Relaxed structures: C2/c Y2GeO5(20-1) on I-42m Cu2ZnGeS4(110)

2 cells of Y2GeO5(20-1) on 3 of Cu2ZnGeS4(110), with [010] along [1-11]; the film is strained by +1.0% and −5.0% in the plane and +1.5% along its normal. The learned potential PET-MAD placed the film on the substrate, for up to three pairs of terminations. DFT then relaxed up to 6 Å on each side of the interface, with the rest of the substrate held and the rest of the film rigid, and the same atoms of each slab alone.

The interface (36 Cu, 38 Ge, 100 O, 72 S, 40 Y and 18 Zn atoms), relaxed in r2SCAN+rVV10:
304
Lattice="6.4677 0 0 -0.0908 18.2612 0 0 0 56" pbc="T T F"
S 5.234 5.562 7.405
S 3.047 11.649 7.405
S 0.861 17.736 7.405
Cu 5.692 3.652 8.137
Cu 3.506 9.739 8.137
Cu 1.32 15.826 8.137
S 2.104 5.486 9.242
S 6.385 11.573 9.242
S 4.199 17.66 9.242
Ge 4.291 6.004 9.296
Ge 2.105 12.091 9.296
Ge -0.081 18.178 9.296
S 6.447 2.22 9.495
S 4.261 8.307 9.495
S 2.075 14.394 9.495
Zn 1.931 3.352 9.899
Zn 6.213 9.439 9.899
Zn 4.027 15.526 9.899
S 5.361 5.361 11.219
Cu 1.097 5.988 11.209
S 3.175 11.448 11.219
Cu 5.379 12.075 11.209
S 0.989 17.535 11.219
Cu 3.193 18.162 11.209
Cu 5.364 3.1 11.321
Cu 3.177 9.187 11.321
Cu 0.991 15.274 11.321
S 3.255 2.241 11.386
S 1.069 8.328 11.386
S 5.35 14.415 11.386
Zn 0 0 13.161
S 0.002 2.342 13.161
Ge 2.141 3.043 13.161
S 2.079 5.294 13.161
Zn 4.282 6.087 13.161
S 4.284 8.429 13.161
Ge -0.045 9.131 13.161
S 6.36 11.381 13.161
Zn 2.095 12.174 13.161
S 2.097 14.516 13.161
Ge 4.236 15.218 13.161
S 4.174 17.468 13.161
Cu 3.234 0 15.022
S 3.241 2.269 14.966
Cu 5.375 3.043 15.022
Cu 1.048 6.087 15.022
S 1.055 8.357 14.966
Cu 3.188 9.131 15.022
Cu 5.329 12.174 15.022
S 5.337 14.444 14.966
Cu 1.002 15.218 15.022
S 5.382 5.313 15.078
S 3.196 11.4 15.078
S 1.01 17.487 15.078
Ge 0 0 16.882
S 6.405 2.25 16.882
Zn 2.141 3.043 16.882
S 2.143 5.385 16.882
Ge 4.282 6.087 16.882
S 4.219 8.337 16.882
Zn -0.045 9.131 16.882
S -0.043 11.472 16.882
Ge 2.095 12.174 16.882
S 2.033 14.424 16.882
Zn 4.236 15.218 16.882
S 4.238 17.559 16.882
Cu 3.234 0 18.743
Cu 5.375 3.043 18.743
S 5.382 5.313 18.687
Cu 1.048 6.087 18.743
Cu 3.188 9.131 18.743
S 3.196 11.4 18.687
Cu 5.329 12.174 18.743
Cu 1.002 15.218 18.743
S 1.01 17.487 18.687
S 3.241 2.269 18.799
S 1.055 8.357 18.799
S 5.337 14.444 18.799
Zn 0 0 20.604
S 0.002 2.342 20.604
Ge 2.141 3.043 20.604
S 2.079 5.294 20.604
Zn 4.282 6.087 20.604
S 4.284 8.429 20.604
Ge -0.045 9.131 20.604
S 6.36 11.381 20.604
Zn 2.095 12.174 20.604
S 2.097 14.516 20.604
Ge 4.236 15.218 20.604
S 4.174 17.468 20.604
S 3.241 2.269 22.408
S 1.055 8.357 22.408
S 5.337 14.444 22.408
Cu 3.234 0 22.464
Cu 5.375 3.043 22.464
S 5.382 5.313 22.52
Cu 1.048 6.087 22.464
Cu 3.188 9.131 22.464
S 3.196 11.4 22.52
Cu 5.329 12.174 22.464
Cu 1.002 15.218 22.464
S 1.01 17.487 22.52
Zn 2.093 3.118 24.234
S 6.39 2.245 24.325
Zn 6.399 9.126 24.307
Ge 2.082 12.166 24.307
Zn 4.222 15.211 24.298
S 4.242 17.544 24.319
Ge -0.086 18.257 24.302
S 2.129 5.446 24.382
Ge 4.301 6.091 24.366
S 4.199 8.345 24.356
S 6.4 11.485 24.364
S 2.016 14.427 24.355
S 3.253 2.276 26.015
S 3.177 11.383 26.116
S 1.009 17.456 26.128
Cu 3.255 0.006 26.185
Cu 5.406 3.036 26.23
S 5.402 5.336 26.192
S 1.025 8.413 26.2
S 5.31 14.408 26.189
Cu 3.206 9.075 26.283
Cu 5.343 12.136 26.299
Cu 0.978 15.145 26.251
Cu 1.101 6.12 26.352
Zn 6.185 0.269 27.605
Zn 1.796 12.299 27.674
Ge 2.182 2.93 27.865
Ge 6.421 9.173 28.049
Ge 4.252 15.231 27.978
S 0.011 2.431 28.138
Zn 4.354 6.248 28.13
S 4.114 17.461 28.103
S 2.225 5.214 28.151
S 4.269 8.59 28.218
S 2.089 14.563 28.227
S 6.26 11.44 28.275
S 3.47 1.996 29.337
Cu 0.764 6.315 29.264
S 1.19 8.467 29.674
Cu 2.978 13.185 29.712
Cu 2.624 18.11 29.687
O 5.369 5.913 29.78
S 5.208 14.602 29.819
O 1.27 16.878 30.441
O 3.389 11.93 31.02
O 0.291 2.57 31.332
Y 5.624 12.295 31.338
Ge 4.777 6.228 31.387
Y 2.4 3.034 31.616
Y 3.123 9.713 31.585
Y 0.209 0.413 31.727
O 5.276 10.022 31.653
Ge 1.457 15.738 31.748
O 3.684 7.527 31.769
O 2.271 0.75 31.887
O 3.783 4.863 31.935
O 0.671 14.119 31.869
O 4.637 17.625 31.975
O 0.911 11.288 32.337
O 1.432 8.557 32.484
O 6.045 6.152 32.625
O 2.896 15.251 32.629
O 4.126 2.19 32.733
Y 1.858 6.393 32.699
Ge 0.16 9.713 32.722
Y 5.1 15.495 32.744
Ge 3.701 0.497 32.823
Y 5.768 3.606 32.936
Y 2.475 12.828 32.924
O 4.755 13.237 33.122
O 0.603 16.607 33.053
O 1.492 4.205 33.231
O 3.085 10.674 33.718
O 6.37 1.381 33.765
O 6.081 9.231 34.29
O 3.225 18.155 34.376
O 1.456 6.531 34.812
O 4.633 15.579 34.837
Y 5.691 7.024 34.993
Y 2.357 16.15 34.966
O 5.986 4.451 35.149
O 2.697 13.563 35.118
Ge 3.321 10.135 35.347
Ge 0.15 0.968 35.411
Y 1.715 4.238 35.414
Y 4.912 13.363 35.391
O 0.352 12.178 35.54
O 3.609 3.061 35.579
O 3.975 8.507 35.598
O 0.837 17.695 35.793
O 3.956 5.823 35.966
O 0.654 14.928 35.978
O 1.18 2.153 36.179
O 4.368 11.284 36.179
Y 3.083 0.963 36.318
Ge 4.668 4.232 36.3
Y 6.272 10.094 36.318
Ge 1.389 13.363 36.3
O 5.281 0.795 36.523
O 2.002 9.926 36.523
Y 2.336 7.35 36.669
Y 5.524 16.481 36.669
O 0.09 7.853 36.858
O 3.279 16.983 36.858
O 1.773 5.207 37.446
O 4.962 14.338 37.446
O 5.018 3.79 37.928
O 1.739 12.92 37.928
O 3.364 1.125 38.518
O 0.084 10.256 38.518
Y 5.601 1.639 38.699
Y 2.322 10.77 38.699
O 2.022 8.182 38.846
O 5.211 17.313 38.846
Ge 1.435 4.754 39.072
Y 6.298 8.016 39.058
Ge 4.623 13.884 39.072
Y 3.018 17.146 39.058
O 4.398 6.837 39.207
O 1.119 15.967 39.207
O 0.726 3.178 39.378
O 3.915 12.309 39.378
O 0.864 0.442 39.679
O 4.053 9.572 39.679
O 0.385 5.913 39.862
O 3.574 15.044 39.862
Y 4.95 4.731 40.002
Ge 3.345 7.997 39.986
Y 1.671 13.862 40.002
Ge 0.066 17.128 39.986
O 2.759 4.565 40.211
O 5.948 13.696 40.211
Y 2.457 1.979 40.355
Y 5.645 11.11 40.355
O 4.696 2.49 40.543
O 1.417 11.621 40.543
O 6.226 8.964 41.131
O 2.947 18.095 41.131
O 3 7.549 41.613
O 6.189 16.68 41.613
O 4.68 4.896 42.202
O 1.401 14.027 42.202
Y 2.437 5.402 42.385
Y 5.625 14.533 42.385
O 2.766 2.816 42.533
O 5.955 11.946 42.533
Y 4.964 2.653 42.744
Y 1.685 11.784 42.744
Ge 0.101 8.516 42.758
Ge 3.289 17.646 42.758
O 0.395 1.463 42.891
O 3.584 10.593 42.891
O 0.838 6.952 43.07
O 4.027 16.082 43.07
O 0.671 4.186 43.255
O 3.86 13.317 43.255
O 4.456 0.567 43.428
O 1.177 9.698 43.428
Y 3.063 8.524 43.624
Y 6.251 17.654 43.624
Ge 1.425 2.645 43.663
Ge 4.613 11.775 43.663
O 5.282 8.329 43.98
O 2.002 17.459 43.98
Y 5.625 5.712 44.082
Y 2.346 14.843 44.082
O 3.358 6.26 44.256
O 0.079 15.391 44.256
O 4.852 3.643 44.784
O 1.572 12.773 44.784
O 1.552 2.271 45.337
O 4.74 11.402 45.337
O 3.12 8.65 45.837
O 6.308 17.781 45.837
O 0.613 5.52 45.948
O 3.802 14.65 45.948
Y 2.112 0.067 46.247
Y 5.301 9.197 46.247
O 3.859 1.364 46.307
Ge 4.242 3.089 46.306
Y 2.772 6.406 46.299
O 0.58 10.495 46.307
Ge 0.963 12.219 46.306
Y 5.961 15.537 46.299
O 3.107 4.259 46.925
O 6.295 13.39 46.925
O 4.89 6.935 47.005
O 1.61 16.065 47.005
Y 1.083 3.365 47.337
Y 4.271 12.495 47.337
Y 5.53 0.558 47.506
O 5.472 2.842 47.522
Ge -0.003 6.31 47.465
O 1.022 7.782 47.473
Y 2.251 9.688 47.506
O 2.193 11.973 47.522
Ge 3.185 15.44 47.465
O 4.21 16.913 47.473
O 1.133 1.16 47.84
O 4.322 10.29 47.84
O 0.516 5.146 48.606
O 3.705 14.276 48.606

The strained slab of C2/c Y2GeO5(20-1) alone (20 Ge, 100 O and 40 Y atoms), relaxed in r2SCAN+rVV10:
160
Lattice="6.4677 0 0 -0.0908 18.2612 0 0 0 32" pbc="T T F"
O 4.24 7.599 6.942
O 0.958 16.726 6.942
O 0.45 2.464 7.686
O 3.638 11.596 7.686
O 2.559 0.766 8.025
Y 2.521 3.049 8.018
O 5.745 9.898 8.028
Y 5.71 12.179 8.02
O 3.736 4.961 8.057
Ge 4.761 6.435 8.079
O 0.466 14.087 8.064
Ge 1.485 15.566 8.081
Y 0.48 0.263 8.187
Y 3.667 9.395 8.186
O 6.337 5.804 8.536
O 3.062 14.938 8.537
O 1.658 8.476 8.6
O 4.848 17.607 8.602
Ge 3.805 0.519 9.224
O 4.208 2.241 9.194
Y 1.992 6.328 9.23
Ge 0.525 9.649 9.224
O 0.929 11.37 9.194
Y 5.183 15.459 9.232
Y 5.943 3.552 9.286
Y 2.662 12.685 9.284
O 4.148 7.21 9.597
O 0.87 16.344 9.597
O 1.655 4.08 9.696
O 4.843 13.212 9.696
O 0.034 1.345 10.194
O 3.223 10.476 10.194
O 6.391 9.096 10.746
O 3.111 18.228 10.745
O 1.41 6.473 11.27
O 4.599 15.604 11.271
O 5.947 4.415 11.542
Y 5.614 7.025 11.46
O 2.667 13.546 11.542
Y 2.335 16.156 11.461
Ge 0.152 0.967 11.868
Y 1.694 4.214 11.914
Ge 3.34 10.097 11.868
Y 4.882 13.344 11.914
O 3.583 3.048 12.099
O 0.303 12.178 12.099
O 4.1 8.557 12.269
O 0.821 17.687 12.269
O 3.94 5.808 12.486
O 0.661 14.939 12.486
O 1.176 2.147 12.647
O 4.365 11.277 12.647
Y 3.08 0.957 12.786
Ge 4.665 4.226 12.769
Y 6.268 10.087 12.786
Ge 1.385 13.356 12.769
O 5.278 0.788 12.992
O 1.998 9.919 12.992
Y 2.333 7.344 13.137
Y 5.521 16.474 13.137
O 0.087 7.846 13.326
O 3.275 16.977 13.326
O 1.77 5.201 13.914
O 4.958 14.331 13.914
O 5.015 3.783 14.396
O 1.736 12.914 14.396
O 3.36 1.118 14.986
O 0.081 10.249 14.986
Y 5.598 1.633 15.167
Y 2.318 10.763 15.167
O 2.019 8.176 15.315
O 5.207 17.306 15.315
Ge 1.431 4.747 15.54
Y 6.294 8.009 15.526
Ge 4.62 13.878 15.54
Y 3.015 17.14 15.526
O 4.395 6.83 15.675
O 1.116 15.961 15.675
O 0.723 3.171 15.846
O 3.911 12.302 15.846
O 0.861 0.435 16.147
O 4.049 9.566 16.147
O 0.382 5.906 16.33
O 3.57 15.037 16.33
Y 4.947 4.725 16.471
Ge 3.342 7.991 16.455
Y 1.667 13.855 16.471
Ge 0.063 17.121 16.455
O 2.756 4.559 16.679
O 5.944 13.689 16.679
Y 2.453 1.973 16.823
Y 5.642 11.103 16.823
O 4.693 2.484 17.011
O 1.413 11.614 17.011
O 6.223 8.957 17.599
O 2.944 18.088 17.599
O 2.997 7.542 18.081
O 6.185 16.673 18.081
O 4.677 4.89 18.67
O 1.398 14.02 18.67
Y 2.433 5.395 18.853
Y 5.622 14.526 18.853
O 2.763 2.809 19.001
O 5.951 11.939 19.001
Y 4.961 2.646 19.212
Ge 0.097 8.509 19.227
Y 1.681 11.777 19.212
Ge 3.286 17.64 19.227
O 0.392 1.456 19.359
O 3.58 10.587 19.359
O 0.835 6.945 19.538
O 4.023 16.076 19.538
O 0.668 4.179 19.723
O 3.856 13.31 19.723
O 4.453 0.561 19.896
O 1.173 9.691 19.896
Ge 1.422 2.638 20.131
Y 3.059 8.517 20.093
Ge 4.61 11.769 20.131
Y 6.248 17.648 20.093
O 5.278 8.322 20.448
O 1.999 17.453 20.448
Y 5.621 5.706 20.55
Y 2.342 14.836 20.55
O 3.355 6.254 20.724
O 0.076 15.384 20.724
O 4.848 3.636 21.253
O 1.569 12.766 21.253
O 1.548 2.265 21.805
O 4.737 11.395 21.805
O 3.116 8.644 22.305
O 6.305 17.774 22.305
O 0.61 5.513 22.416
O 3.798 14.644 22.416
Y 2.109 0.06 22.715
Y 5.297 9.191 22.715
O 3.856 1.358 22.775
Ge 4.238 3.082 22.774
Y 2.769 6.399 22.767
O 0.576 10.488 22.775
Ge 0.959 12.213 22.774
Y 5.957 15.53 22.767
O 3.103 4.253 23.393
O 6.292 13.383 23.393
O 4.886 6.928 23.473
O 1.607 16.059 23.473
Y 1.08 3.358 23.805
Y 4.268 12.489 23.805
Ge -0.006 6.303 23.933
O 1.018 7.776 23.942
Ge 3.182 15.434 23.933
O 4.207 16.906 23.942
Y 5.527 0.551 23.974
O 5.469 2.836 23.99
Y 2.247 9.682 23.974
O 2.19 11.966 23.99
O 1.13 1.153 24.308
O 4.318 10.284 24.308
O 0.513 5.139 25.074
O 3.701 14.27 25.074
